Relaxed crystal structures

AgGa2ZrO6 (P21/m), relaxed in r2SCAN:
{"group": "P2_1/m", "cell": {"a": 5.66, "b": 3.36, "c": 12.455, "beta": 91.05}, "sites": [["Ag", "2e", 0.2328, 0.25, 0.4967], ["Ga", "2e", 0.5495, 0.25, 0.7291], ["Ga", "2e", 0.9621, 0.25, 0.244], ["Zr", "2e", 0.254, 0.25, 0.9718], ["O", "2e", 0.2424, 0.25, 0.7933], ["O", "2e", 0.3051, 0.25, 0.2319], ["O", "2e", 0.5587, 0.25, 0.586], ["O", "2e", 0.6151, 0.25, 0.9448], ["O", "2e", 0.9237, 0.25, 0.3865], ["O", "2e", 0.9641, 0.25, 0.0828]]}

AgGa2ZrO6 (C2/c), relaxed in r2SCAN:
{"group": "C2/c", "cell": {"a": 10.134, "b": 9.371, "c": 5.494, "beta": 103.24}, "sites": [["Zr", "4e", 0, 0.8943, 0.25], ["Ag", "4e", 0, 0.2923, 0.25], ["Ga", "8f", 0.3028, 0.0826, 0.2124], ["O", "8f", 0.1126, 0.0697, 0.1147], ["O", "8f", 0.3833, 0.2442, 0.3723], ["O", "8f", 0.3536, 0.0711, 0.9152]]}

AgGa2ZrO6 (P21/c), relaxed in r2SCAN:
{"group": "P2_1/c", "cell": {"a": 9.334, "b": 4.929, "c": 5.684, "beta": 105.99}, "sites": [["Ag", "2a", 0, 0, 0], ["Zr", "2b", 0.5, 0, 0], ["Ga", "4e", 0.2352, -0.0288, 0.5517], ["O", "4e", 0.0877, 0.3347, 0.8532], ["O", "4e", 0.2861, 0.8124, 0.8692], ["O", "4e", 0.4117, 0.1821, 0.6596]]}

AgGa2ZrO6 (Pc), relaxed in r2SCAN:
{"group": "Pc", "cell": {"a": 33.617, "b": 5.084, "c": 5.363, "beta": 94.86}, "sites": [["Ag", "2a", 0, 0.7561, 0], ["Ag", "2a", 0.0612, 0.748, 0.4607], ["Ag", "2a", 0.1227, 0.748, -0.0592], ["Ag", "2a", 0.184, 0.7559, 0.4024], ["Ga", "2a", 0.2483, 0.7222, -0.039], ["Ga", "2a", 0.3094, 0.7443, 0.6195], ["Ga", "2a", 0.352, 0.7649, 0.0961], ["Ga", "2a", 0.7244, 0.7334, 0.1824], ["Ga", "2a", 0.7671, 0.7589, 0.6593], ["Ga", "2a", 0.8298, 0.7479, 0.3034], ["Ga", "2a", 0.8744, 0.7556, 0.7798], ["Ga", "2a", 0.9354, 0.7196, 0.4381], ["Zr", "2a", 0.4269, 0.7141, 0.7646], ["Zr", "2a", 0.4961, 0.7872, 0.281], ["Zr", "2a", 0.5804, 0.7127, -0.0026], ["Zr", "2a", 0.6495, 0.786, 0.5142], ["O", "2a", 0.0298, 0.4529, 0.2256], ["O", "2a", 0.0919, -0.0348, 0.2007], ["O", "2a", 0.1541, 0.4534, 0.1762], ["O", "2a", 0.2126, 0.0799, 0.6067], ["O", "2a", 0.2569, 0.5978, 0.6377], ["O", "2a", 0.2988, 0.9095, -0.0327], ["O", "2a", 0.3301, 0.443, 0.8532], ["O", "2a", 0.3668, 0.8952, 0.7406], ["O", "2a", 0.402, 0.6116, 0.1102], ["O", "2a", 0.4536, 0.9851, 0.5309], ["O", "2a", 0.4701, 0.4984, 0.5018], ["O", "2a", 0.5282, 0.931, -0.0208], ["O", "2a", 0.5483, 0.5691, 0.2992], ["O", "2a", 0.6064, 1.0011, 0.7762], ["O", "2a", 0.6229, 0.5145, 0.7477], ["O", "2a", 0.6746, 0.8888, 0.169], ["O", "2a", 0.7095, 0.606, 0.5392], ["O", "2a", 0.7469, 0.056, 0.4294], ["O", "2a", 0.7771, 0.5914, 0.3089], ["O", "2a", 0.8202, 0.9035, 0.6559], ["O", "2a", 0.8515, 0.4447, 0.5368], ["O", "2a", 0.8853, 0.9021, 0.4271], ["O", "2a", 0.9261, 0.5988, 0.7621], ["O", "2a", 0.9719, 0.0836, 0.799]]}

AgGa2ZrO6 (P2/m), relaxed in r2SCAN:
{"group": "P2/m", "cell": {"a": 4.776, "b": 3.216, "c": 10.464, "beta": 106.38}, "sites": [["Zr", "1a", 0, 0, 0], ["Ag", "1c", 0, 0, 0.5], ["Ga", "2n", 0.6103, 0.5, 0.2062], ["O", "2n", -0.1469, 0.5, 0.091], ["O", "2m", 0.4025, 0, 0.1521], ["O", "2n", 0.8083, 0.5, 0.3773]]}

AgGa2ZrO6 (P2/c), relaxed in r2SCAN:
{"group": "P2/c", "cell": {"a": 33.644, "b": 5.092, "c": 5.388, "beta": 94.73}, "sites": [["Ag", "4g", 0.0305, 0.748, 0.9883], ["Ag", "4g", 0.0908, 0.7562, 0.4458], ["Ga", "4g", 0.1559, 0.7077, 0.0238], ["Ga", "4g", 0.3729, 0.7651, 0.8934], ["Ga", "4g", 0.4151, 0.7423, 0.37], ["Ga", "4g", 0.4779, 0.7493, 0.0127], ["Zr", "4g", 0.2294, 0.7853, 0.7179], ["Zr", "4g", 0.2983, 0.7154, 0.228], ["O", "2e", 0, 0.963, 0.25], ["O", "4g", 0.0614, 0.4507, 0.2224], ["O", "4g", 0.1159, 0.1, 0.6309], ["O", "4g", 0.1728, 0.5786, 0.7216], ["O", "4g", 0.2008, 0.9222, 0.0332], ["O", "4g", 0.2548, 0.5015, 0.4956], ["O", "4g", 0.2724, -0.0125, 0.4591], ["O", "4g", 0.3232, 0.6086, 0.8842], ["O", "4g", 0.3581, 0.8952, 0.2515], ["O", "4g", 0.3951, 0.4441, 0.1399], ["O", "4g", 0.4254, 0.9081, 0.0187], ["O", "4g", 0.4679, 0.5985, 0.3671], ["O", "2f", 0.5, 0.0537, 0.25]]}

CdGa2ZrO6 (C2/c), relaxed in r2SCAN:
{"group": "C2/c", "cell": {"a": 10.114, "b": 9.3, "c": 5.514, "beta": 101.76}, "sites": [["Zr", "4e", 0, 0.8955, 0.25], ["Cd", "4e", 0, 0.3076, 0.25], ["Ga", "8f", 0.2975, 0.0891, 0.2075], ["O", "8f", 0.109, 0.0799, 0.1184], ["O", "8f", 0.3768, 0.2515, 0.3599], ["O", "8f", 0.3565, 0.0612, 0.9174]]}

AgGa2ZrO6 (P21/c), relaxed in r2SCAN:
{"group": "P2_1/c", "cell": {"a": 34.183, "b": 5.074, "c": 5.414, "beta": 92.69}, "sites": [["Zr", "4e", 0.0411, 0.0387, 0.3454], ["Zr", "4e", 0.1092, 0.9624, 0.8511], ["Ag", "4e", 0.2449, 0.997, 0.0947], ["Ag", "4e", 0.3033, 0.997, 0.5222], ["Ga", "4e", 0.1815, 0.0428, 0.5285], ["Ga", "4e", 0.3663, 0.0328, 0.0746], ["Ga", "4e", 0.4261, 0.9946, 0.7205], ["Ga", "4e", 0.4694, 0.0022, 0.1864], ["O", "4e", 0.009, 0.192, 0.6462], ["O", "4e", 0.0673, 0.7504, 0.123], ["O", "4e", 0.0827, 0.2426, 0.0802], ["O", "4e", 0.1379, 0.8239, 0.5335], ["O", "4e", 0.1642, 0.1766, 0.8296], ["O", "4e", 0.2211, 0.6492, 0.9147], ["O", "4e", 0.2741, 0.312, 0.308], ["O", "4e", 0.3296, 0.6623, 0.7141], ["O", "4e", 0.3755, 0.1507, 0.7506], ["O", "4e", 0.4154, 0.8477, 0.0758], ["O", "4e", 0.4482, 0.3055, 0.9581], ["O", "4e", 0.4792, 0.8465, 0.8294]]}

AgGa2ZrO6 (P2/c), relaxed in r2SCAN:
{"group": "P2/c", "cell": {"a": 33.273, "b": 4.986, "c": 5.35, "beta": 91.42}, "sites": [["Ag", "4g", 0.0321, 0.2484, 0.0221], ["Ag", "4g", 0.0969, 0.252, 0.5734], ["Ga", "4g", 0.3063, 0.2415, 0.1202], ["Ga", "4g", 0.3679, 0.25, 0.5153], ["Ga", "4g", 0.414, 0.2504, 0.0744], ["Ga", "4g", 0.4771, 0.2502, 0.4704], ["Zr", "4g", 0.1716, 0.2805, 0.1097], ["Zr", "4g", 0.2471, 0.2706, 0.5511], ["O", "2e", 0, 0.5221, 0.25], ["O", "2f", 0.5, 0.5536, 0.25], ["O", "4g", 0.0652, 0.0268, 0.2967], ["O", "4g", 0.1296, 0.4709, 0.8504], ["O", "4g", 0.1752, 0.0797, 0.4482], ["O", "4g", 0.2081, 0.4479, 0.8259], ["O", "4g", 0.2472, 0.1095, 0.186], ["O", "4g", 0.2841, 0.4436, 0.8395], ["O", "4g", 0.3144, 0.1013, 0.4738], ["O", "4g", 0.3585, 0.4011, 0.1563], ["O", "4g", 0.3908, 0.0541, 0.7949], ["O", "4g", 0.4242, 0.4012, 0.4334], ["O", "4g", 0.4669, 0.0979, 0.1116]]}

CdGa2ZrO6 (C2/c), relaxed in r2SCAN:
{"group": "C2/c", "cell": {"a": 18.331, "b": 9.783, "c": 5.129, "beta": 89.45}, "sites": [["Cd", "8f", 0.0638, 0.1755, 0.0331], ["Ga", "8f", 0.0659, 0.4147, 0.5595], ["Ga", "8f", 0.1507, 0.1049, 0.5443], ["Zr", "8f", 0.2047, 0.381, 0.1308], ["O", "4e", 0, 0.4409, 0.25], ["O", "4e", 0, 0.713, 0.25], ["O", "8f", 0.0975, 0.0033, 0.2792], ["O", "8f", 0.123, 0.2711, 0.386], ["O", "8f", 0.1276, 0.4572, 0.8574], ["O", "8f", 0.191, 0.2047, 0.8946], ["O", "8f", 0.2479, 0.0637, 0.503]]}
